Relaxed structures: amorphous Al50Ti25Ta20Hf5 oxide

A learned potential made each cell by melting and quenching, and DFT then relaxed it at 0 K.

A cell of the glass, with its volume free (Al17Hf2O65Ta7Ti9), relaxed in r2SCAN+rVV10:
100
Lattice="10.5669 0 0 0 10.5669 0 0 0 10.5669" pbc="T T T"
O 3.688 10.339 0.229
Hf 2.588 5.12 0.287
O 8.123 8.035 0.292
Ti 5.613 0.054 0.492
O 10.515 2.829 0.64
O 4.571 5.412 0.719
Al 0.287 1.004 0.785
Al 5.047 3.61 0.847
O 5.539 1.778 1.024
O 2.838 7.331 0.96
O 9.032 5.378 1.089
O 3.277 3.417 1.232
O 7.373 10.405 1.238
Hf 4.895 7.204 1.551
O 10.54 7.641 1.666
O 1.814 1.023 1.754
Ta 8.639 7.094 1.811
Al 3.175 10.397 1.978
O 4.885 9.329 2.142
O 9.946 0.578 2.272
O 6.707 6.408 2.295
Al 2.685 2.34 2.419
O 1.728 5.459 2.425
Ta 1.644 7.439 2.418
O 7.673 2.034 2.608
O 5.662 3.825 2.553
Ti 8.355 0.323 2.818
O 3.996 1.198 2.924
O 8.452 8.865 2.936
O 2.084 9.357 2.942
Ta 5.905 1.905 3.172
O 3.828 7.269 3.359
Al 6.516 5.057 3.523
O 6.456 0.142 3.77
O 9.055 6.647 3.796
Al 5.538 9.235 3.841
O 2.213 3.131 3.905
Al 1.735 4.835 4.111
O 7.913 4.334 4.303
O 1.337 7.516 4.352
O 6.58 7.971 4.42
Al 1.173 9.515 4.562
Ta 8.37 8.273 4.824
O 1.05 0.726 4.927
O 6.114 2.537 4.931
O 0.262 4.831 5.009
O 5.602 5.379 4.975
O 10.004 9.467 5
Al 9.135 5.366 5.079
Ti 3.16 7.557 5.098
O 4.417 9.185 5.147
O 2.926 5.582 5.158
O 8.797 1.583 5.277
Al 2.147 2.024 5.289
O 3.709 1.286 5.603
Al 7.881 3.037 5.662
Al 10.039 0.544 5.866
O 2.222 9.136 5.985
O 7.779 9.613 6.119
O 8.646 6.849 6.223
Ti 4.467 5.21 6.285
Al 5.211 2.168 6.445
O 9.018 4.192 6.511
O 1.392 2.893 6.61
Ti 3.707 10.223 6.558
O 3.966 7.097 6.72
O 4.149 3.532 6.778
Al 0.201 4.265 6.813
O 5.548 0.483 7.002
O 6.759 2.974 7.196
O 0.934 5.801 7.413
O 10.537 0.415 7.539
Ti 6.818 9.839 7.628
O 6.49 8.024 7.832
O 2.862 0.845 7.944
O 5.54 5.633 8.011
Ti 8.339 7.274 8.062
O 4.01 9.186 8.237
Ta 1.598 2.307 8.543
O 10.07 7.785 8.465
O 0.014 3.498 8.558
Ti 6.815 4.135 8.641
Ta 4.695 7.317 8.577
O 8.455 9.427 8.556
Al 10.374 9.684 8.742
Ti 1.148 6.882 8.752
O 8.194 5.715 8.87
O 1.469 8.946 9.097
O 3.044 6.458 9.185
Al 2.726 10.171 9.291
O 2.541 3.637 9.375
O 6.492 10.449 9.519
O 5.587 3.605 9.738
O 8.139 3.327 9.752
O 1.413 0.969 9.873
O 0.686 5.656 10.124
Ta 9.685 4.171 10.268
O 5.299 7.901 10.291
Al 8.164 9.765 10.331
O 9.833 10.393 10.355

A cell of the glass, with its volume free (Al17Hf2O63Ta7Ti8), relaxed in r2SCAN+rVV10:
97
Lattice="10.4021 0 0 0 10.4021 0 0 0 10.4021" pbc="T T T"
Al 5.395 9.698 0.243
Ta 3.185 5.468 0.333
O 7.634 6.156 0.293
O 3.707 9.516 0.384
O 0.766 9.965 0.471
O 8.505 2.12 0.703
O 9.737 4.451 0.76
Al 2.151 2.729 0.882
O 6.325 8.288 0.936
Al 9.335 6.216 1.014
O 6.314 0.583 1.056
O 4.941 6.043 1.127
O 0.556 2.056 1.157
O 6.392 3.535 1.196
O 9.908 7.937 1.315
O 2.22 6.412 1.607
Ti 9.572 3.091 1.911
O 8.795 10.225 1.869
O 3.2 3.657 1.975
Ti 0.066 9.473 2.425
Ta 5.634 7.158 2.624
Ta 7.097 9.927 2.576
O 5.006 9.4 2.748
O 9.108 5.953 2.768
O 2.032 8.862 2.77
Al 6.585 3.865 2.926
Al 2.312 7.142 3.146
O 6.284 5.562 3.285
O 7.128 8.127 3.319
Ti 3.385 9.991 3.32
O 2.991 1.4 3.392
O 8.148 3.247 3.381
Al 3.694 3.035 3.53
O 0.472 0.539 3.587
O 0.149 3.233 3.613
O 4.01 7.161 3.813
O 9.91 8.526 3.795
O 5.425 2.91 3.928
O 7.038 0.647 4.008
O 1.222 6.464 4.295
Ta 9.768 6.679 4.308
Ti 1.157 1.862 4.503
O 2.803 3.612 4.95
Al 9.129 3.391 4.961
O 3.468 9.505 5.039
Al 6.376 1.853 5.082
O 9.242 5.116 5.402
Al 3.976 7.752 5.634
O 8.659 7.565 5.727
O 1.917 1.092 6.03
O 10.326 2.478 5.968
O 7.525 2.9 5.953
O 5.628 1.013 6.429
O 4.092 5.921 6.379
O 0.462 9.498 6.431
Al 2.276 9.776 6.443
O 5.448 8.106 6.513
Ti 3.145 4.329 6.594
O 2.518 7.949 6.602
O 6.768 5.415 6.708
O 7.954 9.978 6.774
Ti 8.528 6.054 7.017
Ta 9.407 8.746 7.198
O 4.882 3.518 7.273
Al 6.719 3.758 7.311
Al 5.548 6.549 7.269
Al 0.952 1.962 7.378
O 10.379 7.025 7.434
O 1.625 5.154 7.469
Ta 6.513 0.1 7.804
O 2.531 2.856 7.771
Al 1.783 6.993 7.872
O 3.316 10.165 7.92
O 8.896 4.658 8.032
O 7.906 7.42 8.18
O 0.927 0.6 8.531
Ti 4.07 2.589 8.813
O 10.313 2.661 8.814
O 7.811 1.018 8.968
Hf 0.226 4.642 9.022
O 5.719 6.304 9.02
O 6.864 3.565 9.11
O 1.588 8.396 9.073
O 6.06 9.118 9.086
O 9.412 9.292 9.118
O 5.42 1.348 9.191
O 2.961 6.398 9.201
Ta 2.412 10.111 9.537
Al 6.895 7.53 9.664
Hf 9.799 0.967 9.916
O 4.414 4.036 9.89
O 10.346 6.464 9.897
Al 0.147 8.276 10.109
O 2.935 1.629 10.158
Al 6.892 2.026 10.31
O 1.828 4.155 10.274
Ti 6.253 4.88 10.278

A cell of the glass, with its volume free (Al17HfO63Ta7Ti9), relaxed in r2SCAN+rVV10:
97
Lattice="10.4283 0 0 0 10.4283 0 0 0 10.4283" pbc="T T T"
O 5.991 1.517 0.02
O 8.54 2.415 0.117
O 3.179 2.41 0.319
O 2.103 5.231 0.713
O 1.688 0.296 0.929
Ti 3.642 4.098 0.859
Al 1.433 2.097 1.267
O 10.285 5.564 1.33
Al 10.372 10.322 1.252
O 3.988 8.233 1.479
Al 3.322 9.982 1.492
Al 5.712 1.722 1.733
O 10.169 1.545 1.89
Al 8.681 2.653 1.903
O 7.583 4.362 1.869
O 5.615 6.418 1.864
O 4.993 3.329 2.224
O 4.588 0.517 2.349
O 8.131 7.011 2.311
O 2.124 3.253 2.439
Al 8.943 5.514 2.525
O 10.224 9.067 2.533
O 7.221 1.886 2.693
Hf 1.372 5.203 2.778
O 3.639 5.247 2.806
Ta 6.151 4.871 3.042
O 2.126 7.173 3.04
O 9.678 3.817 3.055
Ta 4.124 7.212 3.062
Al 8.591 8.438 3.097
O 2.487 9.945 3.122
O 7.564 9.809 3.255
Al 1.308 8.721 3.377
Al 3.546 3.511 3.742
O 10.315 6.102 4.007
Al 3.888 0.241 4.07
O 5.707 6.49 4.221
O 7.735 4.998 4.338
O 4.258 8.592 4.333
Ti 7.201 0.707 4.367
O 3.508 1.95 4.526
O 5.125 4.111 4.576
Al 9.065 3.781 4.73
O 2.175 4.395 4.662
O 8.563 7.846 4.814
O 5.516 0.471 4.983
O 0.912 8.597 5.03
O 8.394 2.212 5.084
Ti 7.101 6.776 5.511
Ta 10.204 7.18 5.725
O 3.207 10.298 5.884
O 0.323 0.685 5.99
O 10.263 3.86 6.028
O 6.215 8.225 6.043
O 7.993 10.407 5.99
Al 4.413 8.875 6.166
Al 5.118 4.508 6.35
Al 9.148 1.275 6.411
Ti 3.944 1.699 6.481
Ta 1.624 4.245 6.494
O 1.176 6.201 6.513
Ti 1.369 9.852 6.587
O 8.765 6.234 6.733
O 5.234 2.835 6.775
O 3.582 5.224 6.841
O 3.009 7.997 6.813
O 2.372 2.579 6.904
O 6.474 5.529 6.857
O 10.414 8.535 7.21
Al 6.945 9.63 7.197
O 5.174 9.508 7.653
Ti 2.756 6.648 7.921
O 9.045 1.849 8.037
O 7.978 8.63 8.201
O 6.829 0.652 8.325
O 1.535 10.396 8.322
O 3.983 1.218 8.354
Ta 7.941 5.392 8.4
O 1.705 4.812 8.491
O 7.17 3.745 8.658
Ti 9.546 8.47 8.919
O 9.657 4.414 9.032
O 4.048 7.136 9.114
O 1.354 7.258 9.234
Al 7.293 2.061 9.266
Al 9.808 2.664 9.329
Ti 5.321 10.404 9.296
Ti 2.514 1.028 9.416
O 9.324 6.68 9.433
O 6.825 6.368 9.526
Ta 0.614 5.661 9.868
O 0.929 2.312 9.956
O 5.958 8.877 10.233
O 3.683 10.173 10.208
O 4.732 5.005 10.341
O 9.668 9.657 10.263
Ta 5.36 7.108 10.418

A cell of the glass, with its volume free (Al18Hf2O64Ta6Ti9), relaxed in r2SCAN+rVV10:
99
Lattice="10.4549 0 0 0 10.4549 0 0 0 10.4549" pbc="T T T"
O 0.06 5.264 0.005
O 9.519 2.417 0.166
O 9.359 7.505 0.22
Hf 0.542 1.184 0.303
O 3.648 3.604 0.335
Al 7.237 4.845 0.374
O 7.455 9.135 0.701
O 6.483 3.197 0.811
O 5.692 5.541 1.004
O 2.23 1.464 1.401
Ti 9.982 9.043 1.425
O 1.486 4.161 1.511
Ta 5.808 8.865 1.538
O 8.384 5.198 1.58
O 4.912 0.046 1.672
O 1.276 8.722 1.732
Al 10.174 4.719 1.808
O 4.166 7.73 1.879
O 10.002 0.454 2.012
Ta 2.953 2.984 2.18
Al 6.426 2.841 2.542
O 6.62 7.239 2.544
Al 8.474 6.641 2.652
Al 2.769 8.532 2.668
O 4.734 2.253 2.767
O 3.751 4.894 2.806
Al 5.409 5.691 2.752
O 10.248 6.185 2.827
O 9.897 3.307 2.917
O 9.114 8.34 2.926
O 7.462 1.605 3.084
Al 9.206 1.641 3.094
Ti 4.932 0.429 3.492
O 6.216 9.447 3.519
O 6.314 4.282 3.555
O 3.448 9.808 3.778
O 2.299 2.472 3.909
O 2.261 7.314 3.858
Ti 0.268 7.65 4.074
O 1.417 4.76 4.276
O 7.846 6.351 4.284
O 5.073 6.389 4.409
O 0.651 9.383 4.397
Ta 2.967 5.633 4.493
Al 0.159 3.419 4.605
Ta 6.412 7.809 4.634
O 10.03 1.612 4.701
O 4.452 1.124 5.267
O 4.17 4.055 5.304
Al 5.985 4.28 5.345
Al 0.309 0.212 5.479
Ti 3.197 2.512 5.57
O 9.507 4.475 5.591
O 10.173 7.057 5.613
O 4.98 8.604 5.645
Al 8.62 6.095 5.861
Ti 3.562 9.739 5.959
O 7.174 0.017 6.137
O 7.674 7.873 6.088
O 1.905 0.771 6.176
O 6.327 2.789 6.242
O 1.218 3.258 6.187
O 6.881 5.366 6.439
O 2.821 6.009 6.361
O 2.46 8.609 6.777
O 9.868 10.071 6.917
Al 10.369 4.462 7.129
Al 8.177 9.283 7.053
Ta 6.279 1.237 7.226
O 3.256 2.583 7.471
O 4.589 10.317 7.49
Ta 1.48 2.057 7.769
O 9.038 5.725 7.752
Ti 2.53 7.01 7.786
O 10.06 2.911 7.96
O 4.37 7.414 8.125
Al 7.135 5.349 8.172
O 1.063 5.386 8.2
O 7.792 1.427 8.307
O 9.128 8.256 8.353
Al 5.205 8.964 8.422
O 6.925 9.19 8.418
Al 0.128 9.444 8.492
O 1.23 0.434 8.778
O 1.06 7.899 8.777
O 5.369 4.827 8.852
O 5.323 1.783 8.965
Al 8.727 2.639 9.103
Ti 10.146 6.651 9.121
O 7.751 4.09 9.277
O 7.036 6.603 9.503
O 1.568 2.819 9.56
Al 7.898 8.238 9.683
O 2.841 6.083 9.756
Ti 5.187 3.243 9.863
Hf 4.741 6.508 9.985
Ti 1.772 4.576 10.109
O 5.087 8.551 10.162
O 10.023 9.931 10.157

A cell of the glass, with its volume free (Al17Hf2O63Ta7Ti8), relaxed in r2SCAN+rVV10:
97
Lattice="10.2769 0 0 0 10.2769 0 0 0 10.2769" pbc="T T T"
O 5.461 3.18 0.015
O 3.854 9.077 0.079
O 1.181 10.061 0.343
O 7.938 6.39 0.454
O 7.982 3.375 0.69
O 6.575 1.117 0.877
O 7.807 8.845 0.87
O 2.776 4.291 1.031
Al 2.325 0.815 1.276
O 10.226 7.432 1.26
O 9.806 4.691 1.368
Hf 1.288 5.808 1.405
O 4.873 6.71 1.4
O 9.391 0.966 1.52
Al 5.93 2.704 1.704
Al 8.558 7.361 1.92
Ta 7.71 0.132 2.039
O 1.507 2.062 2.336
O 6.379 4.438 2.282
O 2.337 7.281 2.356
O 4.352 2.463 2.498
Ta 8.332 4.063 2.551
O 2.713 10.12 2.643
Al 5.366 5.775 2.785
O 7.318 2.256 2.948
Ta 2.831 3.429 2.9
O 8.55 5.944 3.072
Al 0.01 1.56 3.237
O 1.537 5.035 3.245
O 8.01 8.517 3.247
O 6.321 0.088 3.485
O 4.029 5.017 3.55
Ta 2.454 8.59 3.648
O 8.919 0.5 3.766
O 9.614 3.198 3.757
O 0.458 8.751 3.805
O 6.248 6.79 3.874
O 4.388 8.474 3.863
Ti 5.968 8.676 4.52
Al 7.679 6.138 4.638
Ti 7.23 1.283 4.652
Al 2.745 5.389 4.713
Ti 9.259 8.956 4.734
O 2.49 3.459 4.807
O 7.393 4.402 4.821
O 0.666 1.518 4.939
O 2.46 7.061 5.118
O 5.995 2.298 5.54
O 8.851 7.137 5.531
O 2.321 9.428 5.536
Al 10.019 3.037 5.603
O 7.684 9.998 5.657
O 5.23 9.914 5.942
O 6.211 7.663 6.14
O 8.541 2.047 6.182
O 10.016 9.57 6.347
O 9.286 4.551 6.398
O 3.391 5.019 6.403
Hf 1.521 0.668 6.558
Al 2.78 3.372 6.645
O 3.365 1.695 6.679
Ta 7.206 3.687 6.696
Al 5.083 1.23 6.848
Ti 2.261 7.991 6.821
O 1.001 3.043 6.946
Al 9.597 6.234 6.909
O 6.045 5.068 7.064
O 0.878 6.971 7.24
Ti 8.676 0.302 7.285
Ti 5.603 8.746 7.429
Al 4.509 5.751 7.522
O 3.956 7.482 7.634
O 6.211 2.29 7.843
O 0.101 0.885 8.008
O 7.453 9.203 7.967
O 2.29 9.578 8.047
O 4.942 0.109 8.274
O 8.525 6.421 8.32
O 2.784 3.53 8.51
O 7.958 3.779 8.583
Al 1.042 3.521 8.701
O 8.257 1.107 9.108
Al 3.486 0.069 9.212
O 0.254 4.991 9.229
O 4.275 5.435 9.244
O 5.921 7.702 9.183
Ta 7.926 7.912 9.349
O 9.658 8.783 9.279
Al 6.981 2.41 9.533
Ti 9.989 0.918 9.878
Al 3.831 3.708 9.916
Ti 8.82 4.863 9.88
O 0.488 2.469 9.976
O 2.109 7.097 10.075
Ta 4.145 7.26 10.117
O 3.221 1.496 10.217
Al 0.815 8.363 10.265

A cell of the glass, with its volume free (Al17Hf2O65Ta7Ti9), relaxed in r2SCAN+rVV10:
100
Lattice="10.5902 0 0 0 10.5902 0 0 0 10.5902" pbc="T T T"
O 0.515 4.138 0.092
O 9.476 1.78 0.179
O 0.587 10.184 0.208
Al 7.72 2.037 0.322
O 2.864 6.335 0.259
O 6.906 0.454 0.427
Ti 9.327 6.836 0.384
Al 0.448 2.525 0.739
O 0.343 7.027 0.979
Al 4.326 5.531 1.078
O 8.536 8.549 1.077
O 2.029 1.679 1.204
O 3.289 4.069 1.178
O 3.626 10.2 1.203
O 5.752 8.862 1.328
Al 3.703 2.36 1.44
Al 7.436 4.994 1.436
Al 1.855 10.428 1.417
O 7.479 3.17 1.664
O 9.151 5.289 2.012
O 5.696 4.717 2.054
O 2.248 8.513 2.133
O 7.129 6.605 2.409
O 0.059 2.711 2.538
O 4.231 6.67 2.477
Al 1.178 7.066 2.493
Ta 4.203 8.726 2.457
O 4.968 2.092 2.685
Ta 7.475 8.627 2.768
Al 6.269 3.237 3.071
O 1.096 5.433 3.148
O 1.364 0.048 3.161
Ti 10.218 4.438 3.172
O 7.121 10.395 3.163
Ti 5.71 6.13 3.537
O 4.384 10.237 3.661
Al 0.701 1.567 3.772
O 0.54 7.995 3.832
O 5.798 8.152 3.752
O 8.586 8.183 4.136
Al 1.847 9.163 4.094
Ti 5.755 0.748 4.17
O 7.153 2.146 4.272
O 6.132 4.501 4.426
O 3.342 8.207 4.379
O 2.025 2.456 4.521
O 9.297 3.93 4.738
O 9.854 1.204 4.761
O 4.7 1.818 5.308
O 5.376 6.531 5.453
Hf 10.074 8.454 5.526
Ta 8.644 2.337 5.601
Ta 4.947 8.474 5.618
O 1.248 9.577 5.724
O 6.106 10.043 5.667
Ta 3.185 2.647 5.962
Al 5.842 4.898 6.24
O 4.061 4.417 6.384
O 10.516 6.955 6.588
O 3.632 9.188 6.747
O 8.668 9.217 6.686
O 7.571 1.132 6.861
O 7.003 3.569 6.879
O 1.706 3.865 6.973
O 2.437 1.29 7.061
O 9.855 2.511 7.178
O 6.018 8.225 7.236
Ta 7.171 9.816 7.556
Ta 2.094 9.981 7.562
O 4.573 2.418 7.824
Al 2.949 4.982 7.758
O 6.504 5.733 7.849
Al 6.365 2.093 7.871
O 0.292 10.414 7.904
O 3.911 6.438 8.149
Ti 0.323 3.502 8.186
O 9.475 4.752 8.27
Al 0.324 6.984 8.252
O 5.894 0.422 8.518
O 1.636 8.265 8.522
Ti 7.752 4.579 8.668
O 1.515 5.763 8.741
Ti 3.303 2.007 9.02
Ti 5.588 7.106 8.964
O 3.11 0.058 9.124
O 8.619 10.346 9.103
O 3.007 3.877 9.215
O 0.975 2.037 9.299
Al 2.867 7.287 9.347
O 9.579 7.337 9.318
O 7.211 2.848 9.354
O 6.743 8.734 9.42
Ti 10.34 0.47 9.494
O 4.237 8.39 9.632
Hf 4.984 10.209 10.233
O 7.959 5.42 10.38
O 5.462 6.086 10.404
O 4.42 1.765 10.478
Al 2.095 4.78 10.484
Al 7.816 9.633 10.475
